Relaxed structures from a DFT study of a free-standing (011) film of 8 cation layers cut from monoclinic (P21/c) ZrO2; with 1 × (3 O replaced by 2 N) on each face per 38 Å² cell

They can include metastable forms, forms that only their symmetry keeps from distorting, and reference structures, such as a clean host or a free molecule. Many lattices were held, and may come from another functional. Learned potentials proposed many of the starting structures, and made any amorphous part.

A film (4 N, 26 O and 16 Zr atoms), relaxed in r2SCAN+rVV10:
46
Lattice="5.1297 0 0 0.84 7.3948 0 0 0 27.2" pbc="T T F"
O 0.613 2.927 6.985
N 1.352 6.624 7.093
Zr 1.973 4.538 7.335
Zr 1.465 1.111 7.505
O 3.029 2.58 7.612
O 3.824 5.084 7.989
Zr 5.148 6.541 8.716
Zr 4.553 3.217 8.862
O 5.238 1.184 8.984
O 2.538 0.321 9.092
N 1.037 4.666 9.074
O 3.445 3.661 10.504
O 5.796 6.649 10.737
Zr 1.391 0.729 10.829
O 0.706 2.737 10.927
Zr 1.759 4.704 11.113
O 3.035 6.276 11.561
O 3.073 1.267 11.849
Zr 4.28 2.834 12.358
O 5.344 4.795 12.611
Zr 4.682 6.828 12.687
O 0.288 0.91 12.792
O 2.59 3.879 12.953
O 3.465 7.299 14.247
O 4.927 2.874 14.408
Zr 1.374 4.35 14.513
O 5.84 6.383 14.59
Zr 0.935 0.95 14.842
O 2.142 2.517 15.351
O 3.02 4.903 15.64
Zr 4.296 6.474 16.087
O 4.509 1.047 16.273
Zr 3.824 3.055 16.371
O 5.389 4.53 16.463
O 1.77 0.123 16.696
O 2.676 3.464 18.108
N 5.018 6.514 18.126
O 5.107 2.6 18.216
Zr 0.662 0.568 18.338
Zr 0.907 4.639 18.485
O 2.231 6.095 19.213
O 2.185 1.205 19.589
Zr 3.749 2.675 19.695
Zr 4.082 6.642 19.865
N 4.702 4.556 20.107
O 4.601 0.858 20.215
